Relaxed crystal structures

Cd3PCl3 (P-3m1), relaxed in r2SCAN+rVV10:
{"group": "P-3m1", "cell": {"a": 7.633, "c": 7.101}, "sites": [["Cd", "1a", 0, 0, 0], ["Cd", "2d", "1/3", "2/3", 0.0073], ["Cd", "3f", 0.5, 0, 0.5], ["P", "2d", "1/3", "2/3", 0.3519], ["Cl", "6i", 0.1695, 0.8305, 0.8026]]}

Cd3SiO5 (P4/nmm), relaxed in r2SCAN+rVV10:
{"group": "P4/nmm", "origin": 2, "cell": {"a": 6.799, "c": 4.986}, "sites": [["Cd", "2c", 0.25, 0.25, 0.4662], ["Cd", "4d", 0, 0, 0], ["Si", "2b", 0.75, 0.25, 0.5], ["O", "2c", 0.25, 0.25, 0.8948], ["O", "8i", 0.25, 0.5602, 0.3003]]}

Y2CdS4 (Fd-3m), relaxed in r2SCAN+rVV10:
{"group": "Fd-3m", "origin": 2, "cell": {"a": 11.206}, "sites": [["Y", "16c", 0, 0, 0], ["Cd", "8b", 0.375, 0.375, 0.375], ["S", "32e", 0.2434, 0.2434, 0.2434]]}

CsTbCdTe3 (Cmcm), relaxed in r2SCAN+rVV10:
{"group": "Cmcm", "cell": {"a": 4.502, "b": 16.719, "c": 11.79}, "sites": [["Cs", "4c", 0, 0.2516, 0.25], ["Tb", "4a", 0, 0, 0], ["Cd", "4c", 0, 0.541, 0.25], ["Te", "4c", 0, 0.9357, 0.25], ["Te", "8f", 0, 0.3748, 0.5459]]}

NaTbCdTe3 (Cmcm), relaxed in r2SCAN+rVV10:
{"group": "Cmcm", "cell": {"a": 4.387, "b": 14.716, "c": 11.692}, "sites": [["Na", "4c", 0, 0.2341, 0.25], ["Tb", "4a", 0, 0, 0], ["Cd", "4c", 0, 0.528, 0.25], ["Te", "4c", 0, 0.9069, 0.25], ["Te", "8f", 0, 0.3593, 0.5592]]}

BiCdSe2Br (Pnma), relaxed in r2SCAN+rVV10:
{"group": "Pnma", "cell": {"a": 10.003, "b": 4.123, "c": 13.123}, "sites": [["Bi", "4c", 0.1926, 0.25, 0.0279], ["Cd", "4c", 0.4945, 0.25, 0.7634], ["Se", "4c", 0.2511, 0.25, 0.6703], ["Se", "4c", 0.4446, 0.25, 0.3862], ["Br", "4c", 0.0743, 0.25, 0.3961]]}

K2CdO2 (Pbcn), relaxed in r2SCAN+rVV10:
{"group": "Pbcn", "cell": {"a": 9.885, "b": 6.128, "c": 6.176}, "sites": [["K", "8d", 0.1553, 0.101, 0.1096], ["Cd", "4c", 0, 0.5405, 0.25], ["O", "8d", 0.0998, 0.2999, 0.4782]]}
